Relaxed structures from a DFT study of these cases:
- Mo(C6H6)2 adsorbed on bare C54-TiSi2(001)
- the reaction Mo(C6H6)2 → C12H11Mo* + H* (by C-H scission) on bare C54-TiSi2(001)

They can include metastable forms and reference structures, such as a clean host or a free molecule. Learned potentials proposed many of the starting structures, and made any amorphous part.

A slab (C12H12MoSi64Ti32), relaxed in r2SCAN+rVV10 with the first 48 atoms held:
121
Lattice="12.5473 0 0 -1.763 12.492 0 0 0 27.5" pbc="T T F"
Si 4.962 0.254 6
Ti 2.242 0.781 6
Si 12.07 1.307 6
Si 9.447 1.816 6
Ti 6.727 2.342 6
Si 4.008 2.869 6
Si 1.384 3.377 6
Ti 11.212 3.904 6
Si 8.493 4.43 6
Si 5.869 4.939 6
Ti 3.15 5.465 6
Si 0.43 5.992 6
Si 10.354 6.5 6
Ti 7.634 7.027 6
Si 4.915 7.553 6
Si 2.292 8.062 6
Ti -0.428 8.588 6
Si 9.4 9.115 6
Si 6.776 9.623 6
Ti 4.057 10.15 6
Si 1.338 10.676 6
Si -1.286 11.184 6
Ti 8.542 11.711 6
Si 5.822 12.238 6
Ti 0 0 8.127
Si 9.828 0.527 8.127
Si 7.204 1.035 8.127
Ti 4.485 1.562 8.127
Si 1.765 2.088 8.127
Si 11.689 2.596 8.127
Ti 8.97 3.123 8.127
Si 6.25 3.65 8.127
Si 3.627 4.158 8.127
Ti 0.907 4.684 8.127
Si 10.735 5.211 8.127
Si 8.112 5.719 8.127
Ti 5.392 6.246 8.127
Si 2.673 6.773 8.127
Si 0.049 7.281 8.127
Ti 9.877 7.808 8.127
Si 7.158 8.334 8.127
Si 4.534 8.842 8.127
Ti 1.814 9.369 8.127
Si -0.905 9.896 8.127
Si 9.019 10.404 8.127
Ti 6.299 10.93 8.127
Si 3.58 11.457 8.127
Si 0.956 11.965 8.127
Ti 11.653 6.255 10.238
Ti 8.101 9.36 10.238
Si 3.55 0.564 10.312
Si 0.915 1.052 10.25
Ti 10.759 1.561 10.34
Si 8.055 2.071 10.25
Si 5.42 2.559 10.312
Ti 2.685 3.128 10.288
Si -0.033 3.713 10.282
Si 9.88 4.199 10.251
Ti 7.196 4.68 10.326
Si 4.484 5.175 10.294
Si 1.846 5.701 10.267
Si 8.925 6.818 10.28
Si 6.304 7.301 10.257
Ti 3.603 7.807 10.322
Si 0.903 8.314 10.257
Si 10.829 8.797 10.28
Si 5.361 9.913 10.268
Si 2.723 10.44 10.294
Ti 0.011 10.935 10.327
Si 9.874 11.416 10.251
Si 7.24 11.902 10.282
Ti 4.522 12.487 10.288
Si 11.248 0.01 12.39
Ti 8.648 0.755 12.36
Ti 0.322 2.367 12.36
Si 10.269 3.112 12.39
Si 7.777 3.197 12.364
Si 2.089 4.458 12.368
Ti 9.355 5.523 12.379
Si 6.647 6.163 12.367
Si 4.109 6.342 12.407
Ti 1.429 7.025 12.401
Si 11.244 7.442 12.449
Si 8.509 8.173 12.45
Ti 5.778 8.59 12.4
Si 3.097 9.273 12.407
Si 0.559 9.451 12.367
Ti 10.399 10.091 12.379
Si 5.116 11.155 12.368
Si -0.57 12.419 12.364
Si 5.95 1.261 12.484
Si 3.02 1.862 12.484
Ti 4.908 3.799 12.481
Si -0.476 5.084 12.469
Si 7.683 10.531 12.469
Ti 2.299 11.816 12.481
H 5.398 4.524 14.242
H 1.814 11.091 14.243
Mo 4.486 1.561 14.316
C 5.05 3.684 14.923
C 2.158 11.931 14.925
H 1.942 0.342 15.088
H 7.027 2.775 15.087
H 3.092 4.564 15.258
H 4.12 11.057 15.257
C 2.884 0.177 15.6
C 6.085 2.942 15.598
C 3.897 4.006 15.721
C 3.313 11.614 15.721
C 2.974 0.465 16.967
C 5.996 2.657 16.966
C 3.828 3.682 17.059
C 3.383 11.937 17.059
H 2.15 0.984 17.442
H 6.82 2.136 17.441
H 2.94 3.956 17.619
H 4.272 11.667 17.618
C 4.085 0.101 17.708
C 4.887 3.024 17.707
H 4.132 0.302 18.769
H 4.841 2.824 18.769
